Relaxed crystal structures

TlAuF6 (P41212), relaxed in r2SCAN+rVV10:
{"group": "P4_12_12", "cell": {"a": 5.672, "c": 27.862}, "sites": [["Tl", "8b", 0.1642, 0.324, 0.2683], ["Au", "8b", 0.0042, 0.8086, 0.6332], ["F", "4a", 0.0399, 0.0399, 0], ["F", "4a", 0.6775, 0.6775, 0], ["F", "8b", 0.0038, 0.4622, 0.0908], ["F", "8b", 0.043, 0.8193, 0.9178], ["F", "8b", 0.0186, 0.0865, 0.673], ["F", "8b", 0.016, 0.3506, 0.7517], ["F", "8b", 0.1461, 0.677, 0.4316]]}

AuScF6 (Cmcm), relaxed in r2SCAN+rVV10:
{"group": "Cmcm", "cell": {"a": 4.026, "b": 15.719, "c": 7.765}, "sites": [["Sc", "4a", 0, 0, 0], ["Au", "4c", 0, 0.2147, 0.25], ["F", "4b", 0, 0.5, 0], ["F", "4c", 0, 0.9671, 0.25], ["F", "8f", 0, 0.1225, 0.0775], ["F", "8f", 0, 0.3013, 0.0821]]}

AuScF6 (P-1), relaxed in r2SCAN+rVV10:
{"group": "P-1", "cell": {"a": 4.021, "b": 7.825, "c": 9.795, "alpha": 77.21, "beta": 78.8, "gamma": 88.6}, "sites": [["Sc", "1a", 0, 0, 0], ["Sc", "1c", 0, 0.5, 0], ["Au", "2i", 0.1042, 0.1572, 0.3153], ["F", "1d", 0.5, 0, 0], ["F", "1e", 0.5, 0.5, 0], ["F", "2i", 0.0269, 0.2633, 0.9509], ["F", "2i", 0.8912, 0.0173, 0.2066], ["F", "2i", 0.9216, 0.3745, 0.208], ["F", "2i", 0.2867, 0.9503, 0.4102], ["F", "2i", 0.3172, 0.2898, 0.4133]]}

AuScF8 (C2/m), relaxed in r2SCAN+rVV10:
{"group": "C2/m", "cell": {"a": 7.955, "b": 7.804, "c": 11.714, "beta": 113.21}, "sites": [["Sc", "4e", 0.25, 0.25, 0], ["Au", "4i", 1.0013, 0, 0.295], ["F", "4g", 0, 0.2324, 0], ["F", "4i", 0.7028, 0, 0.9647], ["F", "8j", 0.8478, 0.1818, 0.1846], ["F", "4i", 0.1514, 0, 0.2012], ["F", "4i", 0.8434, 0, 0.3808], ["F", "8j", 0.1464, 0.1718, 0.3974]]}

AuSc2F8 (C2/m), relaxed in r2SCAN+rVV10:
{"group": "C2/m", "cell": {"a": 12.695, "b": 7.838, "c": 4.02, "beta": 107.21}, "sites": [["Au", "2a", 0, 0, 0], ["Sc", "4f", 0.25, 0.25, 0.5], ["F", "4e", 0.25, 0.25, 0], ["F", "4i", 0.2883, 0, 0.532], ["F", "8j", 0.0899, 0.1831, 0.3475]]}

Au2Sc3F15 (P-1), relaxed in r2SCAN+rVV10:
{"group": "P-1", "cell": {"a": 4.022, "b": 7.845, "c": 22.617, "alpha": 89.69, "beta": 90.96, "gamma": 89.01}, "sites": [["Sc", "1a", 0, 0, 0], ["Sc", "1c", 0, 0.5, 0], ["Sc", "2i", 0.506, 0.2521, 0.414], ["Sc", "2i", 0.4836, 0.7516, 0.4118], ["Au", "2i", 0.2614, 0.2419, 0.1306], ["Au", "2i", 0.2297, 0.0186, 0.2828], ["F", "1d", 0.5, 0, 0], ["F", "1e", 0.5, 0.5, 0], ["F", "2i", 0.0024, 0.2503, 0.98], ["F", "2i", 0.9956, 0.0718, 0.0856], ["F", "2i", 0.0244, 0.4294, 0.0862], ["F", "2i", 0.4923, 0.0616, 0.1698], ["F", "2i", 0.5222, 0.4014, 0.1712], ["F", "2i", 1.005, 0.2504, 0.413], ["F", "2i", 0.9829, 0.7537, 0.4118], ["F", "2i", 0.4933, 0.5015, 0.3944], ["F", "2i", 0.4925, 0.0008, 0.4327], ["F", "2i", 0.5127, 0.1798, 0.3282], ["F", "2i", 0.4507, 0.8238, 0.3259], ["F", "2i", 0.0143, 0.2058, 0.2447], ["F", "2i", 0.9525, 0.8672, 0.2417], ["F", "2i", 0.5134, 0.3021, 0.501]]}

Au2Sc3F15 (P-1), relaxed in r2SCAN:
{"group": "P-1", "cell": {"a": 4.033, "b": 7.88, "c": 23.134, "alpha": 88.62, "beta": 91.07, "gamma": 89.38}, "sites": [["Sc", "1a", 0, 0, 0], ["Sc", "1c", 0, 0.5, 0], ["Sc", "2i", 0.5, 0.2563, 0.4147], ["Sc", "2i", 0.4861, 0.7562, 0.4141], ["Au", "2i", 0.2545, 0.2372, 0.1292], ["Au", "2i", 0.2354, 0.0231, 0.2853], ["F", "1d", 0.5, 0, 0], ["F", "1e", 0.5, 0.5, 0], ["F", "2i", 0.002, 0.2513, 0.9808], ["F", "2i", 1.0013, 0.0663, 0.084], ["F", "2i", 0.0191, 0.4234, 0.0842], ["F", "2i", 0.4852, 0.0599, 0.1694], ["F", "2i", 0.5045, 0.3979, 0.1694], ["F", "2i", -0.0009, 0.2551, 0.4138], ["F", "2i", 0.9854, 0.7576, 0.4138], ["F", "2i", 0.4914, 0.5073, 0.3976], ["F", "2i", 0.4912, 0.0048, 0.4331], ["F", "2i", 0.4988, 0.1897, 0.3305], ["F", "2i", 0.4612, 0.833, 0.3299], ["F", "2i", 0.0139, 0.2041, 0.2454], ["F", "2i", 0.9756, 0.8666, 0.245], ["F", "2i", 0.5084, 0.2978, 0.5002]]}

Au2Sc3F15 (Cmmm), relaxed in r2SCAN+rVV10:
{"group": "Cmmm", "cell": {"a": 39.212, "b": 7.8, "c": 4.024}, "sites": [["Sc", "8p", 0.0499, 0.2505, 0], ["Sc", "4f", 0.25, 0.25, 0.5], ["Au", "4g", 0.1359, 0, 0], ["Au", "4h", 0.3359, 0, 0.5], ["F", "4i", 0, 0.3076, 0], ["F", "8q", 0.0496, 0.2481, 0.5], ["F", "4g", 0.0376, 0, 0], ["F", "4g", 0.438, 0, 0], ["F", "8p", 0.0992, 0.1724, 0], ["F", "8p", 0.1706, 0.1674, 0], ["F", "4e", 0.25, 0.25, 0], ["F", "4h", 0.2371, 0, 0.5], ["F", "8q", 0.2991, 0.1722, 0.5], ["F", "8q", 0.3707, 0.167, 0.5]]}

Au2Sc3F15 (P-1), relaxed in r2SCAN+rVV10:
{"group": "P-1", "cell": {"a": 4.02, "b": 5.574, "c": 14.021, "alpha": 88.15, "beta": 79.31, "gamma": 85.8}, "sites": [["Sc", "1a", 0, 0, 0], ["Sc", "2i", 0.8662, 0.4914, 0.2025], ["Au", "2i", 0.023, 0.9606, 0.3621], ["F", "1d", 0.5, 0, 0], ["F", "2i", 0.3705, 0.4963, 0.1978], ["F", "2i", 0.9259, 0.1941, 0.1221], ["F", "2i", 0.9562, 0.6939, 0.0798], ["F", "2i", 0.7687, 0.8112, 0.2733], ["F", "2i", 0.8403, 0.2823, 0.3224], ["F", "2i", 0.2852, 0.1026, 0.4411], ["F", "2i", 0.1967, 0.6521, 0.3956]]}

Au2Sc5F21 (P-1), relaxed in r2SCAN+rVV10:
{"group": "P-1", "cell": {"a": 4.018, "b": 5.57, "c": 19.559, "alpha": 89.05, "beta": 83.1, "gamma": 87.95}, "sites": [["Sc", "1a", 0, 0, 0], ["Sc", "2i", 0.9161, 0.4932, 0.1443], ["Sc", "2i", 0.8272, 0.9891, 0.288], ["Au", "2i", 1.0169, 0.4731, 0.4023], ["F", "1d", 0.5, 0, 0], ["F", "2i", 0.4157, 0.4943, 0.145], ["F", "2i", 0.9635, 0.2967, 0.0581], ["F", "2i", 0.948, 0.794, 0.0859], ["F", "2i", 0.8671, 0.6915, 0.2306], ["F", "2i", 0.8877, 0.1878, 0.2006], ["F", "2i", 0.3303, 0.9906, 0.2852], ["F", "2i", 0.7608, 0.3121, 0.3365], ["F", "2i", 0.8155, 0.7856, 0.3741], ["F", "2i", 0.2756, 0.6275, 0.4619], ["F", "2i", 0.2077, 0.1727, 0.4255]]}

Au2Sc3F15 (P-1), relaxed in r2SCAN+rVV10:
{"group": "P-1", "cell": {"a": 7.96, "b": 7.78, "c": 22.746, "alpha": 89.61, "beta": 90.92, "gamma": 89.03}, "sites": [["Sc", "1a", 0, 0, 0], ["Sc", "1c", 0, 0.5, 0], ["Sc", "1d", 0.5, 0, 0], ["Sc", "1e", 0.5, 0.5, 0], ["Sc", "2i", 0.2531, 0.2525, 0.4147], ["Sc", "2i", 0.753, 0.2521, 0.414], ["Sc", "2i", 0.2422, 0.752, 0.4124], ["Sc", "2i", 0.7422, 0.7516, 0.4117], ["Au", "2i", 0.129, 0.2419, 0.1303], ["Au", "2i", 0.6317, 0.2417, 0.1309], ["Au", "2i", 0.117, 0.0192, 0.2833], ["Au", "2i", 0.614, 0.0184, 0.2827], ["F", "2i", 0.2493, 0.0349, -0.002], ["F", "2i", 0.2505, 0.4641, -0.0012], ["F", "2i", 0.9665, 0.2509, 0.9806], ["F", "2i", 0.5353, 0.2499, 0.9809], ["F", "2i", 0.4998, 0.0705, 0.0852], ["F", "2i", 0.9962, 0.0696, 0.0854], ["F", "2i", 0.0081, 0.4299, 0.0858], ["F", "2i", 0.5152, 0.4312, 0.0859], ["F", "2i", 0.2465, 0.061, 0.1695], ["F", "2i", 0.7463, 0.0596, 0.1706], ["F", "2i", 0.2599, 0.4036, 0.1705], ["F", "2i", 0.7612, 0.4022, 0.1723], ["F", "2i", 0.5018, 0.2892, 0.4114], ["F", "2i", 0.0033, 0.2125, 0.4156], ["F", "2i", 0.4923, 0.7147, 0.4102], ["F", "2i", 0.9913, 0.7922, 0.4139], ["F", "2i", 0.2089, 0.5017, 0.3966], ["F", "2i", 0.7847, 0.5018, 0.3956], ["F", "2i", 0.2849, -0.0003, 0.4325], ["F", "2i", 0.7085, 0.0022, 0.4312], ["F", "2i", 0.2569, 0.1834, 0.3291], ["F", "2i", 0.7545, 0.1815, 0.3286], ["F", "2i", 0.2293, 0.824, 0.3269], ["F", "2i", 0.7242, 0.822, 0.3261], ["F", "2i", 0.0075, 0.2066, 0.2449], ["F", "2i", 0.5058, 0.2068, 0.2444], ["F", "2i", 0.4763, 0.8654, 0.2411], ["F", "2i", 0.9794, 0.8649, 0.2423], ["F", "2i", 0.254, 0.3, 0.5013], ["F", "2i", 0.7589, 0.2992, 0.5006]]}
